Relaxed surfaces of Ca3As2O8 (C2/c)

Miller indices refer to the conventional cell with roughly a = 13.2 Å, b = 5.6 Å, c = 9.3 Å, beta = 103.0°. A slab's termination, or an adsorbate's site, needn't be the most stable one. Unless it was free, the lattice is the bulk crystal's, which may come from another functional.

A (20-1) slab (8 As, 12 Ca and 32 O atoms), relaxed in r2SCAN with the first 22 atoms held:
52
Lattice="5.4582 0 0 2.7291 9.9672 0 0 0 26.3972" pbc="T T F"
O 2.473 0.012 10.937
O 1.444 4.464 11.148
As 3.991 0.213 11.649
Ca 1.208 2.092 11.633
As 6.72 6.044 11.747
Ca 3.713 8.112 11.698
Ca 3.937 4.165 11.763
O 4.173 1.793 12.248
O 5.202 6.246 12.459
O 2.527 6.32 12.84
O 6.946 9.079 12.884
O 1.241 0.888 13.513
O 5.66 3.647 13.558
O 2.985 3.722 13.938
O 4.014 8.174 14.149
Ca 4.25 5.802 14.634
Ca 4.475 1.855 14.699
As 1.467 3.923 14.65
As 4.196 9.754 14.748
Ca 6.979 7.875 14.764
O 6.743 5.503 15.25
O 5.715 9.956 15.461
O 3.363 3.245 7.388
O 2.743 6.419 7.689
O 5.63 6.125 7.907
O 3.704 0.531 8.141
As 3.943 2.196 8.535
Ca 6.771 8.079 8.537
Ca 1.727 4.426 8.619
As 4.145 6.461 8.599
Ca 1.45 0.462 8.937
O 5.58 2.432 8.985
O 4.287 8.121 9.079
O 2.862 2.503 9.851
O 3.891 5.444 9.918
O 6.976 7.189 10.549
O 8.034 9.958 10.6
O 0.154 0.009 15.797
O 1.211 2.778 15.848
O 4.296 4.523 16.479
O 5.325 7.464 16.547
O 3.9 1.846 17.318
O 2.607 7.535 17.412
Ca 6.738 9.505 17.46
As 4.042 3.506 17.798
Ca 6.46 5.542 17.778
Ca 1.416 1.889 17.86
As 4.245 7.771 17.862
O 4.483 9.436 18.256
O 2.558 3.842 18.49
O 5.444 3.548 18.709
O 4.825 6.722 19.009

A (001) slab (12 As, 18 Ca and 48 O atoms), relaxed in r2SCAN with the first 26 atoms held:
78
Lattice="7.0693 0 0 2.538 10.0176 0 0 0 28.2115" pbc="T T F"
Ca 8.486 9.675 12.122
Ca 2.412 0.914 12.55
O 4.721 6.459 12.672
O 2.083 3.413 12.801
Ca 7.095 6.039 12.814
O 5.92 3.912 12.929
O 6.413 8.74 12.988
O 3.592 8.98 13.064
O 4.43 1.61 13.206
O 7.106 1.471 13.26
O 2.069 6.71 13.414
As 3.602 7.356 13.564
As 5.789 2.423 13.738
As 2.029 3.639 14.474
As 6.753 8.724 14.647
O 8.286 9.37 14.797
O 3.387 4.453 15.006
O 7.781 4.592 14.952
O 6.763 7.1 15.148
O 3.943 7.34 15.224
O 1.898 2.15 15.282
Ca 0.722 0.024 15.398
O 5.735 2.65 15.411
O 5.635 9.622 15.54
Ca 5.405 5.148 15.662
Ca 1.869 6.405 16.09
Ca 3.679 7.371 7.936
O 1.166 1.703 8.027
Ca 2.115 3.788 8.185
O 5.933 6.894 8.172
O 9.327 9.312 8.174
O 4.294 1.341 8.259
O 4.201 4.915 8.306
O 1.681 6.341 8.371
Ca 7.091 9.05 8.44
O 6.96 4.169 8.549
As 5.775 5.315 8.83
O 4.775 9.221 8.792
As 0.91 0.303 8.871
As 4.085 1.745 9.852
As 1.733 6.644 10.032
O 2.715 2.732 10.191
O 3.275 7.266 10.279
O 0.588 0.613 10.533
O 5.748 5.578 10.519
O 5.282 2.666 10.565
O 7.689 7.825 10.559
O 3.938 0.276 10.741
Ca 7.425 3.122 10.875
O 1.559 5.231 10.93
Ca 5.296 7.983 10.872
Ca 3.933 4.422 11.591
Ca 3.885 1.64 16.621
O 6.258 0.831 17.282
Ca 7.462 2.941 17.337
Ca 5.059 8.097 17.339
O 3.879 5.787 17.471
O 2.535 3.396 17.647
O 2.07 0.484 17.693
O 7.23 5.45 17.679
O 2.666 8.255 17.652
O 7.08 8.814 17.933
O 5.102 3.33 18.02
As 8.623 9.436 18.18
As 3.733 4.318 18.359
As 6.907 5.76 19.341
As 2.042 0.748 19.381
O 5.58 6.859 19.42
O 0.858 1.893 19.662
Ca 3.264 7.03 19.772
O 8.674 9.739 19.84
O 3.616 1.148 19.906
Ca 5.703 2.274 20.027
O 3.523 4.722 19.953
O 8.097 6.768 20.038
O 4.423 9.187 20.04
O 6.651 4.359 20.184
Ca 6.676 8.709 20.275
